Relaxed surfaces of LaIrSi (P213)

Miller indices refer to the conventional cell with roughly a = 6.4 Å. A slab's termination, or an adsorbate's site, needn't be the most stable one. Unless it was free, the lattice is the bulk crystal's, which may come from another functional.

A (110) slab (8 Ir, 8 La and 8 Si atoms), relaxed in RPBE with the first 8 atoms held:
24
Lattice="6.4696 0 0 0 9.1493 0 0 0 24.5861" pbc="T T F"
Ir 1.137 2.967 11.149
La 5.733 5.617 11.149
Si 3.825 8.314 11.149
La 0.737 0 12.191
La 3.972 2.287 12.395
Si 0.591 3.123 13.437
La 2.498 5.82 13.437
Ir 4.372 8.47 13.437
La 3.761 6.739 8.176
Si 0.627 7.869 8.789
La 2.59 1.434 8.925
Ir 4.456 4.018 9.183
Ir 5.256 9.107 9.469
Si 5.908 2.199 9.698
Si 2.516 4.6 10.28
Ir 2.063 6.93 10.395
Ir 5.298 4.506 14.191
Si 5.751 6.836 14.306
Si 2.673 0.089 14.888
Ir 2.021 2.33 15.117
Ir 1.221 7.419 15.404
La 5.825 0.853 15.662
Si 3.861 3.567 15.798
La 0.527 4.697 16.41

A (110) slab with H added as an adsorbate (1 H, 8 Ir, 8 La and 8 Si atoms), relaxed in RPBE with the first 13 atoms held:
25
Lattice="6.4696 0 0 0 9.1493 0 0 0 24.5861" pbc="T T F"
La 3.761 6.739 6.926
Si 0.627 7.869 7.539
La 2.59 1.434 7.675
Ir 4.456 4.018 7.933
Ir 5.256 9.107 8.219
Si 5.908 2.199 8.448
Si 2.516 4.6 9.03
Ir 2.063 6.93 9.145
Ir 1.137 2.967 9.899
La 5.733 5.617 9.899
Si 3.825 8.314 9.899
La 0.737 0 10.941
La 3.972 2.287 11.145
Si 0.652 3.111 12.185
Ir 4.26 8.511 12.193
La 2.529 5.911 12.392
Ir 5.375 4.566 12.9
Si 5.796 6.919 13.013
Si 2.523 0.022 13.65
Ir 2.028 2.313 13.874
Ir 1.086 7.48 14.446
La 5.807 0.697 14.464
Si 3.918 3.524 14.463
La 0.429 4.53 15.219
H 1.182 6.908 16.023

A (110) slab with H added as an adsorbate (1 H, 8 Ir, 8 La and 8 Si atoms), relaxed in RPBE with the first 13 atoms held:
25
Lattice="6.4696 0 0 0 9.1493 0 0 0 24.5861" pbc="T T F"
La 3.761 6.739 6.926
Si 0.627 7.869 7.539
La 2.59 1.434 7.675
Ir 4.456 4.018 7.933
Ir 5.256 9.107 8.219
Si 5.908 2.199 8.448
Si 2.516 4.6 9.03
Ir 2.063 6.93 9.145
Ir 1.137 2.967 9.899
La 5.733 5.617 9.899
Si 3.825 8.314 9.899
La 0.737 0 10.941
La 3.972 2.287 11.145
Si 0.733 3.043 12.225
Ir 4.24 8.533 12.202
La 2.531 5.79 12.288
Ir 5.488 4.572 12.841
Si 5.738 6.936 12.994
Si 2.602 0.214 13.661
Ir 2.026 2.437 14.087
Ir 1.202 7.504 14.113
Si 3.991 3.573 14.343
La 5.765 0.787 14.444
La 0.375 4.822 15.235
H 1.108 2.315 15.516

A (110) slab with CH3 added as an adsorbate (1 C, 3 H, 8 Ir, 8 La and 8 Si atoms), relaxed in RPBE with the first 13 atoms held:
28
Lattice="6.4696 0 0 0 9.1493 0 0 0 24.5861" pbc="T T F"
La 3.761 6.739 6.926
Si 0.627 7.869 7.539
La 2.59 1.434 7.675
Ir 4.456 4.018 7.933
Ir 5.256 9.107 8.219
Si 5.908 2.199 8.448
Si 2.516 4.6 9.03
Ir 2.063 6.93 9.145
Ir 1.137 2.967 9.899
La 5.733 5.617 9.899
Si 3.825 8.314 9.899
La 0.737 0 10.941
La 3.972 2.287 11.145
Si 0.643 3.114 12.187
Ir 4.256 8.499 12.198
La 2.52 5.919 12.414
Ir 5.378 4.584 12.912
Si 5.817 6.934 13.039
Si 2.497 9.137 13.643
Ir 2.032 2.284 13.856
La 5.763 0.726 14.426
Si 3.906 3.523 14.456
Ir 1.074 7.477 14.534
La 0.425 4.473 15.226
C 1.272 6.885 16.607
H 2.074 6.136 16.79
H 0.352 6.529 17.121
H 1.586 7.775 17.177

A (110) slab (8 Ir, 8 La and 8 Si atoms), relaxed in RPBE with the first 13 atoms held:
24
Lattice="6.4696 0 0 0 9.1493 0 0 0 24.5861" pbc="T T F"
La 3.761 6.739 6.926
Si 0.627 7.869 7.539
La 2.59 1.434 7.675
Ir 4.456 4.018 7.933
Ir 5.256 9.107 8.219
Si 5.908 2.199 8.448
Si 2.516 4.6 9.03
Ir 2.063 6.93 9.145
Ir 1.137 2.967 9.899
La 5.733 5.617 9.899
Si 3.825 8.314 9.899
La 0.737 0 10.941
La 3.972 2.287 11.145
Si 0.639 3.063 12.195
Ir 4.288 8.516 12.202
La 2.528 5.819 12.327
Ir 5.348 4.511 12.908
Si 5.708 6.867 13.041
Si 2.598 0.071 13.684
Ir 2.036 2.332 13.911
Ir 1.15 7.405 14.209
La 5.769 0.854 14.412
Si 3.904 3.559 14.526
La 0.484 4.649 15.192
